Relaxed surfaces of Mo5SiAs2 (I4/mcm)

Miller indices refer to the conventional cell with roughly a = 9.8 Å, c = 5.0 Å. A slab's termination, or an adsorbate's site, needn't be the most stable one. Unless it was free, the lattice is the bulk crystal's, which may come from another functional.

A (101) slab (12 As, 30 Mo and 6 Si atoms), relaxed in r2SCAN with the first 18 atoms held:
48
Lattice="7.2933 0 0 0.8694 7.2413 0 0 0 27.5519" pbc="T T F"
Mo 5.47 1.241 11.327
As 3.212 5.034 11.758
Mo 1.884 7.205 11.99
Mo 2.777 2.464 12.12
Si 6.859 6.084 12.12
Mo 5.47 3.916 12.25
As 7.467 2.339 12.483
Mo 4.54 6.886 12.914
Mo 1.014 4.511 13.56
As 4.511 1.818 13.991
Mo 6.509 0.24 14.224
Mo 1.908 1.693 14.354
Si 5.989 5.313 14.354
Mo 3.671 4.192 14.484
As 2.343 6.364 14.717
Mo 6.509 2.916 15.148
Mo 4.6 6.939 15.794
As 1.473 3.491 16.225
As 4.932 6.738 7.048
As 1.834 3.929 7.387
Si 0.424 0.513 7.644
Mo 4.363 4.316 7.744
Mo 2.703 1.563 7.893
Mo 7.127 5.601 7.995
Mo 5.392 1.098 8.676
Mo 2.756 5.91 8.877
As 6.375 3.437 9.067
Mo 3.639 3.292 9.811
Mo 0.937 1.805 9.862
Si 7.813 6.838 9.92
Mo 5.361 5.697 10.101
As 3.193 0.613 10.267
Mo 0.918 4.393 10.702
Mo 7.475 5.714 16.355
Si 5.123 4.505 16.543
Mo 3.726 2.346 16.612
Mo 1.003 0.87 16.706
Mo 2.861 5.385 17.301
As 5.583 0.697 17.422
Mo 6.642 3.044 17.913
Mo 3.097 0.441 18.514
Mo 5.765 5.684 18.572
Si 4.234 3.562 18.848
Mo 1.819 2.741 18.858
Mo 1.109 7.028 18.858
Mo 2.948 5.603 19.754
As 7.714 4.69 19.859
As 1.783 0.906 20.666

A (321) slab (20 As, 50 Mo and 10 Si atoms), relaxed in r2SCAN:
80
Lattice="7.2933 0 0 2.9464 13.6554 0 0 0 25.6864" pbc="T T F"
As 8.382 10.818 6.881
As 3.11 4.108 7.328
Si 6.062 6.429 7.529
As 4.951 13.409 7.561
Mo 7.375 8.617 7.822
Mo 0.99 2.687 7.968
Mo 5.951 10.789 8.001
As 6.056 1.485 8.107
Mo 7.594 12.947 8.075
Si 4.95 8.436 8.339
Mo 8.302 5.475 8.37
Mo 2.743 9.575 8.358
Mo 5.43 4.153 8.586
Mo 2.813 12.227 8.561
Mo 3.523 1.604 8.709
Mo 3.65 6.3 8.766
As 8.832 7.788 9.617
Mo 2.818 3.673 9.927
Si 4.277 10.609 9.912
Mo 0.742 1.316 10.004
Mo 5.571 12.839 10.025
Mo 6.408 6.889 10.08
As 7.487 4.07 10.165
Mo 6.635 9.781 10.245
Mo 5.396 0.004 10.354
Mo 5.488 2.781 10.864
As 4.545 5.462 10.947
Mo 3.818 8.225 10.861
Mo 9.226 10.422 11.041
Si 3.29 12.597 11.041
Mo 1.915 5.72 11.237
As 3.181 1.507 11.27
As 7.11 11.871 11.802
Mo 8.337 7.858 12.182
Si 6.801 1.012 12.276
Mo 1.058 3.002 12.272
As 5.781 8.246 12.409
Mo 4.774 10.889 12.397
Mo 6.635 5.361 12.515
Mo 3.739 4.01 12.83
Mo 1.816 0.08 12.856
Mo 9.159 12.384 13.171
Mo 3.727 6.856 13.289
As 2.72 9.499 13.278
Mo 4.497 1.088 13.414
Si 6.046 3.078 13.41
Mo 7.458 9.887 13.504
As 1.391 5.874 13.885
As 2.374 2.582 14.416
Mo 6.586 12.025 14.449
Si 5.211 5.148 14.646
Mo 6.569 7.323 14.646
As 3.956 12.283 14.74
Mo 7.36 1.309 14.823
Mo 4.683 9.52 14.825
Mo 7.452 4.086 15.332
Mo 1.866 7.964 15.441
As 5.361 0.02 15.521
Mo 9.386 10.856 15.606
Mo 4.812 2.774 15.682
Mo 2.93 4.906 15.662
Mo 2.737 0.417 15.76
Si 4.224 7.136 15.774
As 6.963 9.957 16.07
Mo 4.851 11.445 16.92
Mo 2.032 2.486 16.977
Mo 5.688 5.518 17.126
Mo 3.071 13.592 17.101
Mo 5.758 8.171 17.329
Si 3.551 9.309 17.347
Mo 7.493 12.27 17.316
As 6.792 2.605 17.58
Mo 8.2 4.799 17.612
Mo 4.564 1.403 17.719
Mo 2.55 6.956 17.685
Mo 8.42 9.128 17.865
As 3.55 4.336 18.126
Si 9.732 11.316 18.157
As 5.391 13.637 18.358
As 7.412 6.927 18.805

A (211) slab (16 As, 40 Mo and 8 Si atoms), relaxed in r2SCAN:
64
Lattice="7.2933 0 0 -2.6081 9.8546 0 0 0 27.2109" pbc="T T F"
Si -0.22 5.661 7.617
Mo 4.694 6.485 7.764
As 2.031 0.805 7.903
Mo 5.438 3.797 7.853
Mo 0.094 8.118 7.879
As 2.588 7.755 7.973
Mo 4.577 0.328 8.145
As 3.048 4.646 8.26
Mo 4.617 9.241 8.686
As 6.529 1.812 8.833
Mo 0.835 3.854 8.994
Mo 3.772 2.337 9.354
Si -1.338 7.281 9.632
Mo 1.07 6.458 9.868
Mo 5.302 4.855 10.062
Mo 0.101 9.457 10.166
Mo 3.462 7.018 10.439
Mo 5.407 0.317 10.729
Mo 0.955 1.628 10.682
Mo 2.771 4.115 11.048
Si -2.228 9.004 11.146
As 0.129 4.376 11.412
As 3.182 1.693 11.936
Mo 5.389 2.848 12.001
Mo -0.806 6.964 12.027
As 1.483 8.281 11.96
As 4.437 5.548 12.557
Si 6.883 0.893 12.745
Mo 1.886 5.773 12.743
Mo 3.762 8.199 13.122
Mo -0.662 9.698 13.144
Mo 0.998 2.931 13.376
Mo 4.557 0.469 13.835
Mo 3.608 3.557 14.067
Mo -0.816 5.056 14.089
Si 5.965 2.508 14.466
Mo 1.061 7.482 14.468
As -1.49 7.707 14.654
Mo 0.165 0.553 15.21
Mo 3.752 6.291 15.184
As 2.372 1.707 15.275
As 1.463 4.974 15.251
As 2.817 8.879 15.799
Si 5.175 4.251 16.064
Mo 0.175 9.14 16.162
Mo 4.599 1.772 16.529
Mo 0.148 3.084 16.482
Mo -0.516 6.237 16.772
Mo 2.845 3.798 17.045
Mo 4.937 8.4 17.149
Mo 1.876 6.797 17.343
Si 4.285 5.974 17.578
Mo 1.783 1.063 17.857
Mo 2.111 9.4 18.217
As 6.319 1.588 18.378
Mo 5.622 4.014 18.525
As -0.102 8.609 18.951
Mo 0.977 3.072 19.066
As 0.359 5.5 19.238
As 3.523 2.595 19.308
Mo 2.853 5.137 19.332
Mo -1.747 6.77 19.447
Mo -2.492 9.458 19.358
Si 3.167 7.594 19.594

A (001) slab (20 As, 50 Mo and 10 Si atoms), relaxed in r2SCAN with the first 20 atoms held:
80
Lattice="9.68 0 0 0 9.68 0 0 0 27.1702" pbc="T T F"
Si 0 0 12.326
Mo 4.84 0 12.326
Mo 0 4.84 12.326
Si 4.84 4.84 12.326
Mo 7.542 0.7 13.585
As 3.206 1.634 13.585
Mo 0.7 2.138 13.585
Mo 5.54 2.702 13.585
As 8.046 3.206 13.585
Mo 2.702 4.14 13.585
Mo 6.978 5.54 13.585
As 1.634 6.474 13.585
Mo 4.14 6.978 13.585
Mo 8.98 7.542 13.585
As 6.474 8.046 13.585
Mo 2.138 8.98 13.585
Si 0 0 14.844
Mo 4.84 0 14.844
Mo 0 4.84 14.844
Si 4.84 4.84 14.844
Si 0 0 7.474
Mo 0 4.84 7.496
As 7.872 3.085 7.703
As 1.808 6.595 7.703
As 3.227 1.725 8.555
As 6.453 7.955 8.555
Mo 0.599 2.167 8.738
Mo 9.081 7.513 8.738
Mo 7.57 0.7 8.76
Mo 5.653 2.684 8.849
Mo 2.556 4.301 8.802
Mo 7.124 5.379 8.802
Mo 4.027 6.996 8.849
Mo 2.11 8.98 8.76
Mo 4.84 0 9.649
Si 4.84 4.84 9.741
Mo 0 4.84 9.787
Si 0 0 9.892
As 6.429 1.596 11.049
As 3.251 8.084 11.049
Mo 2.155 0.762 11.123
Mo 8.911 2.166 11.098
Mo 4.042 2.709 11.134
As 1.596 3.242 11.079
Mo 7.003 4.061 11.131
Mo 2.677 5.619 11.131
As 8.084 6.438 11.079
Mo 5.638 6.971 11.134
Mo 0.769 7.514 11.098
Mo 7.525 8.918 11.123
Mo 2.155 0.762 16.048
Mo 4.042 2.709 16.036
Mo 7.003 4.061 16.04
Mo 2.677 5.619 16.04
Mo 5.638 6.971 16.036
Mo 7.525 8.918 16.048
As 6.429 1.596 16.122
Mo 8.911 2.166 16.073
As 1.596 3.242 16.091
As 8.084 6.438 16.091
Mo 0.769 7.514 16.073
As 3.251 8.084 16.122
Si 0 0 17.278
Mo 0 4.84 17.384
Si 4.84 4.84 17.43
Mo 4.84 0 17.521
Mo 5.653 2.684 18.321
Mo 4.027 6.996 18.321
Mo 7.57 0.7 18.41
Mo 0.599 2.167 18.432
Mo 2.556 4.301 18.368
Mo 7.124 5.379 18.368
Mo 9.081 7.513 18.432
Mo 2.11 8.98 18.41
As 3.227 1.725 18.616
As 6.453 7.955 18.616
As 7.872 3.085 19.467
As 1.808 6.595 19.467
Si 0 0 19.696
Mo 0 4.84 19.674
